Crystal record: HgTlAsSe (R3m)

This crystal was modelled from HgInAsSe (R3m; itself a constructed crystal) by replacing In by Tl.

We optimised the atoms and lattice with plane-wave r2SCAN in VASP, keeping the symmetry. We then ran RPA@r2SCAN (VASP) on the result. For comparison we relaxed it with PBEsol (VASP) and the machine-learned potential PET-OMAD-S.

Computing times, on virtual CPUs of a shared AMD EPYC server
Method | k-points | One run
r2SCAN (VASP) | 10×10×10 | not given
r2SCAN (GPAW) | 10×10×10 | 7.6 min on 8 CPUs
PBEsol (VASP) | 10×10×10 | not given
rMGGAC (VASP) | 10×10×10 | not given
HSE06 (VASP) | 10×10×10 | not given
RPA@r2SCAN (VASP) | n/a | not given
PET-OMAD-S | n/a | under 1 s on 1 CPU
One run is the wall time to compute the 4-atom cell from scratch, at fixed geometry with those k-points, plus any analysis of its bands, orbitals and charges, which differs between methods. HSE06 (VASP) takes its exact exchange from every second k-point along each axis. The RPA's time for a cell covers about twenty starts of its program, on the primitive cell and several k-meshes, which count as one run.

The RPA's numerical error is about 5 meV per atom in a crystal with a clear gap and 15 in one without, or at times three times that, so it doesn't resolve smaller differences. The density of states is a broadened average over interpolated bands, and can be 20% or more from the value at the Fermi level itself.

The crystal is trigonal (R3m). Its primitive cell in POSCAR format:
HgTlAsSe
1.0
-3.8175 -2.2041 0
3.8175 -2.2041 0
1.2725 2.2041 7.1984
As Se Tl Hg
1 1 1 1
Direct
0.7602 0.8801 0.6402
0.7613 0.3807 0.142
0.0148 0.5074 0.5222
0.0009 0.0005 0.0014

At 0 K, PBEsol finds no imaginary vibration at the zone centre.

Formation energy (eV/atom): r2SCAN gives −0.106, PBEsol gives −0.034, RPA@r2SCAN gives −0.028, PET-OMAD-S gives −0.037
Volume per atom (Å³): r2SCAN gives 30.28, PBEsol gives 29.73, PET-OMAD-S gives 29.63
Bulk modulus (GPa): PET-OMAD-S gives 48
Density of states at E_F (states/eV per atom): r2SCAN gives 0.04, PBEsol gives 0.05
Highest phonon at Γ (cm⁻¹): PBEsol gives 188, PET-OMAD-S gives 190

It has no band gap in r2SCAN, and the states at the Fermi level are mainly As p and Se p. It has none in HSE06 either.